Relaxed structures from a DFT study of Ru at the Σ13 (510)[001] symmetric tilt grain boundary in bcc Mo

They can include metastable forms and reference structures, such as a clean host or a free molecule. Learned potentials proposed many of the starting structures, and made any amorphous part.

A bicrystal and its third vector (Mo125Ru), relaxed in r2SCAN:
126
Lattice="4.7262 8.0329 -0.0034 -4.7262 8.0329 -0.0045 0.0033 -0.013 26.3854" pbc="T T T"
Mo -3.15 6.822 0.007
Mo 0.001 6.82 0
Mo 3.152 6.82 0.005
Mo -3.15 9.972 -0.004
Mo 0.002 9.97 -0.001
Mo 3.151 9.97 -0.001
Mo 0.002 3.778 1.271
Mo -1.575 11.811 1.271
Mo 1.577 11.808 1.27
Mo 0.001 0.577 1.608
Mo -1.574 8.61 1.607
Mo 1.577 8.607 1.606
Mo -1.574 5.627 2.201
Mo 1.577 5.627 2.199
Mo 0.002 13.66 2.197
Mo -3.149 10.489 2.978
Mo 0.002 10.489 2.979
Mo 3.152 10.489 2.979
Mo -3.149 7.408 3.466
Mo 0.001 7.409 3.461
Mo 3.153 7.409 3.466
Mo 0.002 4.345 4.176
Mo -1.574 12.378 4.176
Mo 1.577 12.377 4.174
Mo 0.002 1.228 4.744
Mo -1.574 9.261 4.744
Mo 1.577 9.26 4.743
Mo -1.574 6.183 5.334
Mo 1.577 6.183 5.334
Mo 0.002 14.216 5.33
Mo -1.574 3.086 5.998
Mo 1.577 3.084 6.002
Mo 0.002 11.119 5.995
Mo -3.149 8.029 6.598
Mo 0.001 8.034 6.602
Mo 3.153 8.034 6.602
Mo 0.003 4.948 7.211
Mo -1.575 12.981 7.21
Mo 1.577 12.975 7.204
Mo 0.003 1.852 7.871
Mo -1.575 9.885 7.871
Mo 1.577 9.883 7.868
Mo -1.579 6.81 8.448
Mo 0.007 14.843 8.444
Mo 1.577 6.805 8.459
Mo -1.568 3.683 9.036
Mo 1.577 3.682 9.031
Mo -0.004 11.716 9.033
Mo -3.149 8.66 9.743
Mo 0.002 8.652 9.744
Mo 3.152 8.653 9.745
Mo -3.15 5.569 10.224
Mo -0.002 5.581 10.218
Mo 3.156 5.582 10.222
Mo 0.007 2.398 11.035
Mo -1.581 10.428 11.034
Mo 1.576 10.444 11.006
Mo -1.573 7.443 11.59
Mo 1.577 7.444 11.581
Mo 0.002 15.477 11.587
Ru 1.578 4.286 11.846
Mo -1.552 4.259 11.93
Mo -0.026 12.293 11.926
Mo -3.147 9.22 13.143
Mo -3.147 6.073 13.196
Mo -0.002 6.083 13.193
Mo 3.16 6.086 13.198
Mo 0.008 9.224 13.165
Mo 3.15 9.225 13.165
Mo 1.582 4.201 14.367
Mo -1.587 4.238 14.472
Mo 0.029 12.27 14.467
Mo -1.576 7.447 14.8
Mo 1.58 7.42 14.791
Mo 0.012 15.479 14.797
Mo 0.011 2.4 15.381
Mo -1.572 10.434 15.38
Mo 1.583 10.407 15.386
Mo 0.02 5.536 16.149
Mo 3.145 5.535 16.153
Mo -3.144 5.557 16.177
Mo -3.144 8.633 16.644
Mo 0.007 8.627 16.645
Mo 3.156 8.627 16.645
Mo 1.582 3.659 17.343
Mo -1.569 3.66 17.366
Mo 0.007 11.693 17.361
Mo -1.567 6.78 17.931
Mo 1.582 6.776 17.924
Mo 0.005 14.813 17.928
Mo 0.006 1.824 18.519
Mo -1.568 9.857 18.518
Mo 1.582 9.856 18.52
Mo 0.007 4.922 19.174
Mo -1.569 12.955 19.174
Mo 1.582 12.955 19.18
Mo -3.144 8.006 19.779
Mo 0.006 8.006 19.782
Mo 3.158 8.006 19.782
Mo -1.569 3.059 20.395
Mo 1.582 3.059 20.387
Mo 0.007 11.092 20.391
Mo 1.582 6.155 21.049
Mo 0.006 14.189 21.05
Mo -1.568 6.156 21.053
Mo 0.007 1.2 21.642
Mo -1.569 9.232 21.642
Mo 1.582 9.232 21.641
Mo 0.007 4.32 22.209
Mo -1.569 12.353 22.209
Mo 1.582 12.353 22.21
Mo -3.144 7.384 22.93
Mo 0.007 7.382 22.924
Mo 3.158 7.382 22.929
Mo -3.144 10.465 23.4
Mo 0.007 10.463 23.406
Mo 3.158 10.463 23.406
Mo -1.567 5.6 24.19
Mo 1.583 5.599 24.186
Mo 0.006 13.633 24.187
Mo 0.007 0.549 24.777
Mo -1.568 8.582 24.777
Mo 1.583 8.581 24.777
Mo 0.008 3.75 25.117
Mo -1.569 11.783 25.117
Mo 1.583 11.784 25.116

A bicrystal and its third vector (Mo41Ru), relaxed in r2SCAN:
42
Lattice="3.1508 0 0.0007 -1.5754 8.0329 -0.0124 0.0055 -0.0397 26.3262" pbc="T T T"
Mo 1.575 1.941 0.005
Mo -0.001 6.826 0.008
Mo 0.008 3.783 1.276
Mo 0.003 0.582 1.61
Mo 1.582 5.633 2.198
Mo 1.58 2.461 2.985
Mo 0.004 7.413 3.465
Mo 0.005 4.348 4.18
Mo 0.004 1.233 4.747
Mo 1.58 6.185 5.329
Mo 1.58 3.089 6.007
Mo 1.58 0.001 6.603
Mo 0.005 4.947 7.214
Mo 0.005 1.854 7.876
Mo 1.58 6.814 8.429
Mo 1.58 3.67 9.047
Mo 1.58 0.618 9.748
Mo 0.005 5.598 10.214
Mo 0.005 2.38 11.072
Mo 1.58 7.413 11.566
Ru 1.581 4.269 11.804
Mo 1.58 1.141 13.083
Mo 0.005 6.042 13.17
Mo 1.58 4.177 14.342
Mo 1.58 7.401 14.756
Mo 0.005 2.368 15.327
Mo 0.005 5.48 16.1
Mo 1.58 0.546 16.598
Mo 1.581 3.611 17.296
Mo 1.58 6.728 17.875
Mo 0.005 1.778 18.47
Mo 0.005 4.876 19.123
Mo 0.005 7.959 19.715
Mo 1.58 3.012 20.335
Mo 1.58 6.106 20.995
Mo 0.005 1.151 21.588
Mo 0.005 4.272 22.155
Mo 0.005 7.336 22.871
Mo 1.58 2.384 23.352
Mo 1.578 5.552 24.131
Mo 0.007 0.501 24.722
Mo 0.002 3.702 25.064
